Relaxed structures from a DFT study of the etch step (*N)2(*NH)GeF + HCl(g) → (*N)2GeClF···*NH2 (HCl adding across the Ge-N back bond (to *NH); Ge in place of the reacting Si atom) on β-Si3N4(0001) with 6.0 NH2 and 6.0 NH per nm²

They can include metastable forms, forms that only their symmetry keeps from distorting, and reference structures, such as a clean host or a free molecule. Many lattices were held, and may come from another functional. Learned potentials proposed many of the starting structures, and made any amorphous part.

A slab (1 Cl, 1 F, 1 Ge, 44 H, 68 N and 44 Si atoms), relaxed in r2SCAN+rVV10 with the first 60 atoms held:
159
Lattice="13.1581 0 0 -6.5791 11.3953 0 0 0 25" pbc="T T F"
H 10.907 0.976 6
H 6.859 1.361 6
H 1.971 1.461 6
H 4.328 4.775 6
H 0.28 5.159 6
H 8.55 5.26 6
H -2.251 8.573 6
H 6.859 8.958 6
H 1.971 9.058 6
H 4.546 1.866 6.36
H -0.657 2.727 6.36
H 9.269 3.005 6.359
H -2.033 5.664 6.36
H 5.922 6.525 6.36
H 2.689 6.803 6.359
H 4.546 9.463 6.36
H -0.657 10.323 6.36
H -3.89 10.602 6.359
N 8.772 0 7.197
Si 10.487 0.212 7.197
Si 7.731 1.379 7.197
Si 1.52 2.207 7.197
N -0.203 2.392 7.197
N 4.609 2.426 7.197
N 8.752 2.779 7.197
N 2.193 3.798 7.197
Si 3.908 4.011 7.197
Si 1.152 5.177 7.197
Si 8.099 6.006 7.197
N -1.97 6.225 7.197
N 6.376 6.191 7.197
N 2.173 6.577 7.197
N -4.386 7.597 7.197
Si -2.672 7.809 7.197
Si 7.731 8.975 7.197
Si 1.52 9.804 7.197
N -0.203 9.989 7.197
N 4.609 10.023 7.197
N -4.406 10.375 7.197
N 4.386 0 8.649
N 10.985 1.02 8.649
N 1.97 1.372 8.649
N 6.783 1.406 8.649
Si 5.059 1.591 8.649
Si -1.152 2.42 8.649
Si 9.251 3.586 8.649
N -2.193 3.799 8.649
N 4.406 4.818 8.649
N 0.203 5.205 8.649
N 8.549 5.171 8.649
Si -1.52 5.389 8.649
Si 5.427 6.218 8.649
Si 2.672 7.384 8.649
N 4.386 7.597 8.649
N -2.173 8.617 8.649
N 1.97 8.969 8.649
N 6.782 9.003 8.649
Si 5.059 9.188 8.649
Si -1.152 10.017 8.649
Si -3.908 11.183 8.649
Si 10.492 0.192 10.097
Si 7.739 1.377 10.096
Si 1.517 2.197 10.13
N -0.218 2.401 10.098
N 4.622 2.419 10.091
N 8.763 2.784 10.094
N 2.194 3.791 10.131
Si 3.912 4.002 10.101
Si 1.163 5.18 10.1
Si 8.084 6.012 10.096
N -1.952 6.22 10.092
N 6.362 6.194 10.089
N 2.174 6.59 10.094
N -4.383 7.596 10.122
Si -2.665 7.804 10.103
Si 7.74 8.985 10.099
Si 1.5 9.802 10.101
N -0.223 9.989 10.097
N 4.623 10.011 10.095
N -4.395 10.384 10.097
N 2.198 11.389 10.118
N 6.803 1.389 11.543
Si -1.214 2.42 11.496
Si 9.232 3.61 11.543
N 4.393 4.831 11.537
N 8.53 5.18 11.549
Si -1.496 5.401 11.55
Si 5.414 6.216 11.545
N 6.79 8.98 11.544
N 10.989 0.995 11.564
N 1.93 1.356 11.578
Si 5.086 1.598 11.551
N 10.953 3.815 11.628
N 0.222 5.18 11.56
Si 2.663 7.402 11.554
N 4.38 7.601 11.645
N -2.18 8.608 11.555
N 1.949 8.973 11.552
Si 5.08 9.178 11.552
Si -1.175 10.014 11.56
Si -3.921 11.192 11.572
N 4.383 0.013 11.654
N 4.684 2.533 12.919
N 8.742 2.721 12.916
N 6.414 6.201 12.929
N -2.019 6.265 12.922
N 2.159 6.545 12.945
N -0.168 9.994 12.941
N 4.582 10.044 12.942
N -4.474 10.315 12.927
Si 10.45 0.19 13.02
Si 7.715 1.358 13.014
N -0.278 2.437 13.006
Si 3.941 4.062 13.021
Si 1.161 5.17 13.029
Si 8.106 6.006 13.01
Si -2.69 7.84 13.025
Si 7.705 8.938 13.019
Si 1.523 9.794 13.018
N 2.175 11.387 13.143
N 2.236 3.835 13.21
N 8.769 7.584 13.174
Ge 1.629 2.124 13.279
H -0.411 3.346 13.497
H -2.377 5.627 13.629
H 2.913 6.509 13.633
H 6.07 6.869 13.621
H 4.175 9.402 13.624
H -0.817 1.805 13.654
H 4.38 1.905 13.659
H -3.907 10.507 13.746
H -0.535 10.627 13.651
H 9.207 3.048 13.753
F 2.851 1.115 14.115
N 11.056 0.947 14.448
N 0.114 5.032 14.379
N 4.337 4.964 14.437
N 8.623 5.156 14.44
N -2.244 8.691 14.445
N 6.712 8.82 14.429
N 2.108 8.995 14.429
N 6.775 1.309 14.454
H 5.304 5.168 14.638
H -0.55 5.761 14.588
H 1.792 8.055 14.624
H -1.272 8.872 14.646
H 6.087 9.586 14.63
H 6.137 2.057 14.679
H 8.045 4.374 14.722
H 11.757 0.507 15.03
H 10.54 1.63 14.98
H 0.459 4.538 15.194
H 8.747 5.777 15.232
H 7.228 0.93 15.273
H 3.831 4.666 15.262
H -2.789 8.527 15.278
H 7.222 8.549 15.26
H 2.139 9.562 15.265
Cl 0.827 2.069 15.614

A slab (1 Cl, 1 F, 1 Ge, 44 H, 68 N and 44 Si atoms), relaxed in r2SCAN+rVV10 with the first 60 atoms held:
159
Lattice="13.1581 0 0 -6.5791 11.3953 0 0 0 25" pbc="T T F"
H 10.907 0.976 6
H 6.859 1.361 6
H 1.971 1.461 6
H 4.328 4.775 6
H 0.28 5.159 6
H 8.55 5.26 6
H -2.251 8.573 6
H 6.859 8.958 6
H 1.971 9.058 6
H 4.546 1.866 6.36
H -0.657 2.727 6.36
H 9.268 3.005 6.359
H -2.033 5.664 6.36
H 5.922 6.525 6.36
H 2.69 6.803 6.359
H 4.546 9.463 6.36
H -0.657 10.323 6.36
H -3.89 10.602 6.359
N 8.772 0 7.197
Si 10.487 0.212 7.197
Si 7.731 1.378 7.197
Si 1.52 2.207 7.197
N -0.203 2.392 7.197
N 4.609 2.426 7.197
N 8.752 2.779 7.197
N 2.193 3.798 7.197
Si 3.908 4.011 7.197
Si 1.152 5.177 7.197
Si 8.099 6.006 7.197
N -1.97 6.225 7.197
N 6.376 6.19 7.197
N 2.173 6.577 7.197
N -4.386 7.597 7.197
Si -2.672 7.809 7.197
Si 7.731 8.975 7.197
Si 1.52 9.804 7.197
N -0.203 9.989 7.197
N 4.609 10.023 7.197
N -4.406 10.375 7.197
N 4.386 0 8.649
N 10.985 1.02 8.649
N 1.97 1.372 8.649
N 6.782 1.406 8.649
Si 5.059 1.591 8.649
Si -1.152 2.42 8.649
Si 9.251 3.586 8.649
N -2.193 3.798 8.649
N 4.406 4.818 8.649
N 0.203 5.205 8.649
N 8.549 5.171 8.649
Si -1.52 5.39 8.649
Si 5.427 6.218 8.649
Si 2.672 7.384 8.649
N 4.386 7.597 8.649
N -2.173 8.617 8.649
N 1.97 8.969 8.649
N 6.782 9.003 8.649
Si 5.059 9.188 8.649
Si -1.152 10.017 8.649
Si -3.908 11.183 8.649
Si 10.492 0.192 10.097
Si 7.74 1.377 10.096
Si 1.515 2.197 10.132
N -0.219 2.401 10.099
N 4.622 2.419 10.091
N 8.763 2.784 10.093
N 2.193 3.79 10.131
Si 3.911 4.001 10.101
Si 1.162 5.179 10.101
Si 8.084 6.013 10.097
N -1.951 6.22 10.092
N 6.362 6.194 10.089
N 2.173 6.589 10.094
N -4.383 7.596 10.124
Si -2.665 7.804 10.103
Si 7.741 8.985 10.1
Si 1.5 9.801 10.101
N -0.222 9.989 10.097
N 4.623 10.01 10.095
N -4.394 10.384 10.096
N 2.199 11.388 10.12
N 6.805 1.391 11.543
Si -1.216 2.42 11.496
Si 9.229 3.611 11.543
N 4.391 4.831 11.538
N 8.528 5.181 11.549
Si 5.413 6.215 11.546
N 6.791 8.983 11.546
N 10.99 0.993 11.567
N 1.928 1.353 11.579
Si 5.088 1.598 11.55
N 10.95 3.815 11.629
N 0.222 5.178 11.561
Si -1.497 5.4 11.551
Si 2.662 7.401 11.554
N 4.379 7.6 11.644
N -2.178 8.607 11.555
N 1.948 8.972 11.553
Si 5.081 9.175 11.55
Si -1.174 10.014 11.559
Si -3.917 11.191 11.571
N 4.385 0.014 11.652
N 4.689 2.535 12.918
N 8.74 2.722 12.916
N 6.415 6.205 12.929
N -2.018 6.263 12.925
N 2.16 6.54 12.945
N -0.169 9.995 12.941
N 4.577 10.038 12.938
N -4.463 10.312 12.925
Si 10.45 0.185 13.023
Si 7.714 1.357 13.015
N -0.281 2.44 13.006
Si 3.941 4.06 13.022
Si 1.163 5.165 13.029
Si 8.106 6.007 13.012
Si -2.688 7.839 13.027
Si 7.708 8.94 13.02
Si 1.522 9.794 13.019
N 2.175 11.387 13.146
N 2.236 3.828 13.215
N 8.769 7.584 13.177
Ge 1.63 2.114 13.282
H -0.407 3.354 13.492
H -2.395 5.627 13.624
H 2.915 6.504 13.632
H 6.072 6.873 13.623
H 4.165 9.397 13.619
H -0.537 10.628 13.65
H -0.822 1.82 13.656
H 4.387 1.906 13.657
H 9.255 3.005 13.74
H -3.89 10.498 13.741
F 2.869 1.114 14.109
N 0.116 5.025 14.381
N 4.34 4.963 14.436
N 8.629 5.156 14.438
N -2.241 8.692 14.446
N 6.712 8.835 14.429
N 2.107 8.993 14.428
N 11.043 0.934 14.457
N 6.774 1.31 14.453
H 5.308 5.167 14.634
H -0.558 5.746 14.586
H 1.792 8.054 14.623
H -1.268 8.868 14.643
H 6.067 9.595 14.594
H 6.139 2.059 14.682
H 8.084 4.341 14.692
H 11.792 0.534 15.008
H 10.498 1.569 15.02
H 0.466 4.54 15.199
H 8.707 5.769 15.241
H 7.213 0.913 15.272
H 3.836 4.668 15.263
H -2.776 8.508 15.281
H 7.229 8.623 15.273
H 2.149 9.559 15.265
Cl 0.822 2.008 15.599
